Relaxed structures: P4mm BaTiO3(100) on P63/mmc MoSe2(0001)

3 cells of BaTiO3(100) on 5 of MoSe2(0001), with [011] along [1-100]; the film is strained by +1.3% and −2.8% in the plane and +2.0% along its normal. The learned potential PET-MAD placed the film on the substrate, for up to three pairs of terminations. DFT then relaxed up to 6 Å on each side of the interface, with the rest of the substrate held and the rest of the film rigid, and the same atoms of each slab alone.

The interface (15 Ba, 20 Mo, 45 O, 40 Se and 15 Ti atoms), relaxed in r2SCAN+rVV10:
135
Lattice="0 5.733 0 -8.2749 -2.8665 0 0 0 57.6" pbc="T T F"
Se -6.615 -1.911 6.801
Se -8.27 0.955 6.801
Se -4.96 0.955 6.801
Se -1.65 0.955 6.801
Se -3.305 3.822 6.801
Mo -8.272 -0.956 8.455
Mo -4.962 -0.956 8.455
Mo -6.617 1.91 8.455
Mo -3.307 1.91 8.455
Mo -1.652 4.777 8.455
Se -6.617 -1.912 10.104
Se -8.273 0.954 10.104
Se -4.963 0.954 10.104
Se -1.653 0.954 10.104
Se -3.308 3.821 10.104
Se -4.965 -0.956 13.389
Se -6.62 1.911 13.389
Se -3.31 1.911 13.389
Se 0 1.911 13.389
Se -1.655 4.777 13.389
Mo -6.62 -1.911 15.048
Mo -4.965 0.956 15.048
Mo -1.655 0.956 15.048
Mo -3.31 3.822 15.048
Mo 0 3.822 15.048
Se -4.965 -0.956 16.708
Se -6.62 1.911 16.708
Se -3.31 1.911 16.708
Se 0 1.911 16.708
Se -1.655 4.777 16.708
Se -6.62 -1.911 19.952
Se -4.965 0.956 19.952
Se -1.655 0.956 19.952
Se -3.31 3.822 19.952
Se 0 3.822 19.952
Mo -4.965 -0.956 21.611
Mo -6.62 1.911 21.611
Mo -3.31 1.911 21.611
Mo 0 1.911 21.611
Mo -1.655 4.777 21.611
Se -6.62 -1.911 23.271
Se -4.965 0.956 23.271
Se -1.655 0.956 23.271
Se -3.31 3.822 23.271
Se 0 3.822 23.271
Se -8.261 -0.982 26.519
Se -4.941 -0.982 26.512
Se -6.602 1.886 26.502
Se -3.287 1.89 26.529
Se -1.638 4.761 26.531
Mo -6.597 -1.941 28.161
Mo -8.245 0.933 28.165
Mo -4.959 0.93 28.161
Mo -1.634 0.936 28.189
Mo -3.295 3.802 28.181
Se -8.24 -0.972 29.823
Se -4.949 -0.974 29.824
Se -6.602 1.884 29.833
Se -3.317 1.888 29.828
Se -1.618 4.75 29.829
O -8.112 -2.406 32.678
O -8.145 0.473 32.672
O -5.355 0.475 32.66
O -2.63 0.455 32.692
O -5.391 3.334 32.664
O -2.595 3.324 32.692
Ti -6.754 -1.188 32.816
Ti -3.984 1.678 32.805
Ti -1.239 4.545 32.805
Ba -3.992 -1.108 34.647
Ba -6.749 1.759 34.644
Ba -1.235 1.759 34.648
O -6.747 -1.045 34.664
O -3.997 1.823 34.67
O -1.232 4.691 34.676
O -8.117 -2.456 36.697
O -8.139 0.408 36.696
O -5.362 0.409 36.697
O -2.626 0.41 36.697
Ti -3.992 1.671 36.745
O -5.383 3.278 36.698
O -2.602 3.275 36.696
Ti -1.233 4.537 36.741
Ti -6.75 -1.195 36.753
O -6.751 -1.065 38.658
Ba -3.991 -1.113 38.745
Ba -6.749 1.753 38.745
O -3.992 1.801 38.658
Ba -1.233 1.753 38.745
O -1.234 4.668 38.658
O -8.13 -2.457 40.727
O -8.15 0.399 40.728
O -5.372 0.409 40.727
O -2.633 0.399 40.728
O -5.391 3.265 40.728
O -2.614 3.276 40.727
Ti -6.747 -1.187 40.82
Ti -3.989 1.68 40.82
Ti -1.23 4.546 40.82
O -6.751 -1.065 42.712
O -3.992 1.801 42.712
O -1.234 4.668 42.712
Ba -3.991 -1.113 42.8
Ba -6.749 1.753 42.8
Ba -1.233 1.753 42.8
O -8.13 -2.457 44.782
O -8.15 0.399 44.783
O -5.372 0.409 44.782
O -2.633 0.399 44.783
O -5.391 3.265 44.783
O -2.614 3.276 44.782
Ti -6.747 -1.187 44.875
Ti -3.989 1.68 44.875
Ti -1.23 4.546 44.875
O -6.752 -1.073 46.783
Ba -3.993 -1.117 46.798
Ba -6.751 1.749 46.798
Ba -1.235 1.749 46.798
O -3.993 1.794 46.783
O -1.235 4.66 46.783
O -8.125 -2.506 48.851
Ti -6.757 -1.144 48.891
O -8.138 0.358 48.851
O -5.367 0.361 48.851
O -2.621 0.358 48.851
Ti -3.998 1.723 48.891
O -5.379 3.225 48.851
O -2.609 3.227 48.851
Ti -1.24 4.589 48.891
Ba -3.993 -1.121 50.739
Ba -6.752 1.746 50.739
Ba -1.235 1.746 50.739
O -6.753 -1.076 50.771
O -3.995 1.79 50.771
O -1.237 4.657 50.771

The strained slab of P4mm BaTiO3(100) alone (15 Ba, 45 O and 15 Ti atoms), relaxed in r2SCAN+rVV10:
75
Lattice="0 5.733 0 -8.2749 -2.8665 0 0 0 32" pbc="T T F"
O -8.105 -2.413 6.951
O -8.14 0.454 6.95
O -5.347 0.454 6.951
O -2.624 0.454 6.95
O -5.382 3.321 6.951
O -2.589 3.32 6.951
Ti -6.744 -1.192 7.086
Ti -3.986 1.675 7.086
Ti -1.227 4.541 7.086
O -6.744 -1.057 8.944
Ba -3.986 -1.117 8.917
Ba -6.745 1.749 8.917
Ba -1.228 1.749 8.917
O -3.986 1.809 8.944
O -1.228 4.676 8.944
O -8.113 -2.468 10.97
Ti -6.745 -1.205 11.018
O -8.134 0.399 10.97
O -5.354 0.399 10.97
O -2.618 0.399 10.97
Ti -3.987 1.661 11.018
O -5.376 3.265 10.97
O -2.596 3.265 10.97
Ti -1.229 4.528 11.018
O -6.746 -1.075 12.931
O -3.987 1.792 12.931
O -1.229 4.658 12.931
Ba -3.986 -1.123 13.018
Ba -6.744 1.743 13.018
Ba -1.228 1.743 13.018
O -8.126 -2.467 15
O -8.145 0.389 15.001
O -5.367 0.4 15
O -2.628 0.389 15.001
O -5.386 3.256 15.001
O -2.609 3.266 15
Ti -6.742 -1.197 15.093
Ti -3.984 1.67 15.093
Ti -1.225 4.536 15.093
O -6.746 -1.075 16.985
O -3.987 1.792 16.985
O -1.229 4.658 16.985
Ba -3.986 -1.123 17.073
Ba -6.744 1.743 17.073
Ba -1.228 1.743 17.073
O -8.126 -2.467 19.055
Ti -6.742 -1.197 19.147
O -8.145 0.389 19.056
O -5.367 0.4 19.055
O -2.628 0.389 19.056
Ti -3.984 1.67 19.147
O -5.386 3.256 19.056
O -2.609 3.266 19.055
Ti -1.225 4.536 19.147
O -6.747 -1.083 21.056
Ba -3.988 -1.127 21.07
Ba -6.746 1.739 21.07
Ba -1.23 1.739 21.07
O -3.988 1.784 21.056
O -1.23 4.65 21.056
O -8.12 -2.516 23.124
O -8.133 0.349 23.124
O -2.616 0.349 23.124
O -5.362 0.351 23.124
O -5.375 3.215 23.124
O -2.604 3.217 23.124
Ti -6.752 -1.153 23.163
Ti -3.993 1.713 23.163
Ti -1.235 4.58 23.163
O -6.748 -1.086 25.044
Ba -3.988 -1.13 25.012
Ba -6.747 1.736 25.012
Ba -1.23 1.736 25.012
O -3.99 1.78 25.044
O -1.232 4.647 25.044

The interface (15 Ba, 20 Mo, 45 O, 40 Se and 15 Ti atoms), relaxed in r2SCAN+rVV10:
135
Lattice="0 5.733 0 -8.2749 -2.8665 0 0 0 57.6" pbc="T T F"
Se -6.615 -1.911 6.648
Se -8.27 0.955 6.648
Se -4.96 0.955 6.648
Se -1.65 0.955 6.648
Se -3.305 3.822 6.648
Mo -8.272 -0.956 8.302
Mo -4.962 -0.956 8.302
Mo -6.617 1.91 8.302
Mo -3.307 1.91 8.302
Mo -1.652 4.777 8.302
Se -6.617 -1.912 9.951
Se -8.273 0.954 9.951
Se -4.963 0.954 9.951
Se -1.653 0.954 9.951
Se -3.308 3.821 9.951
Se -4.965 -0.956 13.236
Se -6.62 1.911 13.236
Se -3.31 1.911 13.236
Se 0 1.911 13.236
Se -1.655 4.777 13.236
Mo -6.62 -1.911 14.895
Mo -4.965 0.956 14.895
Mo -1.655 0.956 14.895
Mo -3.31 3.822 14.895
Mo 0 3.822 14.895
Se -4.965 -0.956 16.555
Se -6.62 1.911 16.555
Se -3.31 1.911 16.555
Se 0 1.911 16.555
Se -1.655 4.777 16.555
Se -6.62 -1.911 19.799
Se -4.965 0.956 19.799
Se -1.655 0.956 19.799
Se -3.31 3.822 19.799
Se 0 3.822 19.799
Mo -4.965 -0.956 21.458
Mo -6.62 1.911 21.458
Mo -3.31 1.911 21.458
Mo 0 1.911 21.458
Mo -1.655 4.777 21.458
Se -6.62 -1.911 23.118
Se -4.965 0.956 23.118
Se -1.655 0.956 23.118
Se -3.31 3.822 23.118
Se 0 3.822 23.118
Se -4.976 -0.974 26.365
Se -6.632 1.892 26.364
Se -3.322 1.892 26.368
Se -0.013 1.892 26.364
Se -1.669 4.76 26.366
Mo -6.631 -1.929 28.02
Mo -4.98 0.936 28.023
Mo -1.665 0.937 28.023
Mo -3.323 3.805 28.024
Mo -0.014 3.804 28.02
Se -4.981 -0.977 29.683
Se -6.639 1.9 29.677
Se -3.322 1.884 29.677
Se -0.005 1.9 29.677
Se -1.665 4.755 29.682
O -3.364 0.433 32.927
Ba -6.121 0.483 32.95
Ba -0.605 0.484 32.949
O -6.122 3.311 32.927
O -0.606 3.31 32.927
Ba -3.363 3.365 32.946
O -7.497 -0.994 34.847
O -4.751 -0.994 34.849
Ti -3.362 0.519 34.838
O -7.508 1.872 34.846
O -4.738 1.873 34.844
O -1.992 1.873 34.843
Ti -6.12 3.383 34.837
Ti -0.604 3.384 34.837
O -1.979 4.739 34.849
O -3.363 0.443 36.876
Ba -6.121 0.489 36.873
Ba -0.604 0.489 36.873
O -6.121 3.308 36.877
O -0.605 3.308 36.877
Ba -3.363 3.356 36.873
O -7.499 -1.022 38.83
O -4.76 -1.011 38.831
O -4.741 1.845 38.83
O -7.518 1.855 38.831
O -2.002 1.855 38.831
O -1.983 4.711 38.83
Ti -3.357 0.575 38.922
Ti -6.116 3.441 38.922
Ti -0.599 3.441 38.922
O -3.361 0.453 40.815
O -6.119 3.319 40.815
O -0.603 3.319 40.815
Ba -6.118 0.501 40.902
Ba -0.601 0.501 40.902
Ba -3.36 3.368 40.902
O -7.499 -1.022 42.884
O -4.76 -1.011 42.885
O -4.741 1.845 42.884
O -7.518 1.855 42.885
O -2.002 1.855 42.885
O -1.983 4.711 42.884
Ti -3.357 0.575 42.977
Ti -6.116 3.441 42.977
Ti -0.599 3.441 42.977
O -3.361 0.453 44.869
O -6.119 3.319 44.869
O -0.603 3.319 44.869
Ba -6.118 0.501 44.957
Ba -0.601 0.501 44.957
Ba -3.36 3.368 44.957
O -7.481 -1.013 46.908
O -4.754 -1.011 46.907
Ti -3.363 0.577 46.933
O -7.512 1.856 46.907
O -4.722 1.853 46.908
O -1.996 1.856 46.907
Ti -6.122 3.443 46.933
Ti -0.605 3.443 46.933
O -1.964 4.72 46.908
O -3.36 0.449 48.9
O -6.118 3.315 48.9
O -0.601 3.315 48.9
Ba -6.118 0.505 48.988
Ba -0.602 0.505 48.988
Ba -3.36 3.372 48.988
Ti -3.359 0.607 50.812
Ti -6.117 3.473 50.812
Ti -0.601 3.473 50.812
O -7.472 -1.067 50.923
O -4.761 -1.067 50.924
O -7.52 1.799 50.924
O -4.714 1.799 50.923
O -2.003 1.799 50.924
O -1.956 4.666 50.923

The strained slab of P4mm BaTiO3(100) alone (15 Ba, 45 O and 15 Ti atoms), relaxed in r2SCAN+rVV10:
75
Lattice="0 5.733 0 -8.2749 -2.8665 0 0 0 32" pbc="T T F"
O -3.363 0.444 7.005
Ba -6.12 0.486 7.037
Ba -0.603 0.486 7.037
O -6.121 3.31 7.005
O -0.605 3.311 7.005
Ba -3.362 3.352 7.037
O -7.496 -0.991 8.923
O -4.749 -0.991 8.923
Ti -3.361 0.515 8.92
O -7.507 1.876 8.923
O -4.737 1.876 8.924
O -1.991 1.876 8.923
Ti -6.119 3.381 8.92
Ti -0.602 3.381 8.92
O -1.979 4.742 8.923
O -3.362 0.444 10.953
Ba -6.12 0.49 10.953
Ba -0.604 0.49 10.953
O -6.121 3.311 10.953
O -0.604 3.311 10.953
Ba -3.362 3.357 10.953
O -7.499 -1.02 12.908
O -4.76 -1.01 12.909
O -4.74 1.846 12.908
O -7.518 1.857 12.909
O -2.001 1.857 12.909
O -1.982 4.713 12.908
Ti -3.357 0.576 13.001
Ti -6.115 3.443 13.001
Ti -0.599 3.443 13.001
O -3.361 0.454 14.893
O -6.119 3.321 14.893
O -0.602 3.321 14.893
Ba -6.117 0.503 14.981
Ba -0.601 0.503 14.981
Ba -3.359 3.369 14.981
O -7.499 -1.02 16.963
O -4.76 -1.01 16.964
O -4.74 1.846 16.963
O -7.518 1.857 16.964
O -2.001 1.857 16.964
O -1.982 4.713 16.963
Ti -3.357 0.576 17.055
Ti -6.115 3.443 17.055
Ti -0.599 3.443 17.055
O -3.361 0.454 18.948
O -6.119 3.321 18.948
O -0.602 3.321 18.948
Ba -6.117 0.503 19.035
Ba -0.601 0.503 19.035
Ba -3.359 3.369 19.035
O -7.48 -1.012 20.986
O -4.754 -1.009 20.986
Ti -3.363 0.578 21.012
O -7.512 1.857 20.986
O -4.722 1.855 20.986
O -1.995 1.857 20.986
Ti -6.121 3.444 21.012
Ti -0.605 3.444 21.012
O -1.963 4.721 20.986
O -3.359 0.45 22.979
O -6.117 3.317 22.979
O -0.601 3.317 22.979
Ba -6.118 0.507 23.067
Ba -0.601 0.507 23.067
Ba -3.36 3.373 23.067
Ti -3.359 0.608 24.89
Ti -6.117 3.474 24.89
Ti -0.6 3.474 24.89
O -7.472 -1.066 25.001
O -4.761 -1.066 25.002
O -7.519 1.8 25.002
O -4.714 1.801 25.001
O -2.003 1.8 25.002
O -1.955 4.667 25.001
